Relaxed structures from a DFT study of a free-standing 0.43 nm thick (110) film of Al3Sc (Pm-3m); 3 atomic layers, both faces Al-terminated

They can include metastable forms, forms that only their symmetry keeps from distorting, and reference structures, such as a clean host or a free molecule. Many lattices were held, and may come from another functional.

A film (5 Al and 1 Sc atoms), relaxed in PBEsol:
6
Lattice="4.0866 0 0 0 5.7793 0 0 0 17.9" pbc="T T F"
Al 2.043 1.538 7.54
Al 2.043 4.241 7.54
Sc 0 0 8.95
Al 0 2.89 8.95
Al 2.043 1.538 10.36
Al 2.043 4.241 10.36

A film (5 Al and 1 Sc atoms, net moment 0.3 μB), relaxed in r2SCAN:
6
Lattice="4.0866 0 0 0 5.7793 0 0 0 17.9" pbc="T T F"
Al 2.043 1.561 7.546
Al 2.043 4.218 7.546
Sc 0 0 8.95
Al 0 2.89 8.95
Al 2.043 1.561 10.354
Al 2.043 4.218 10.354
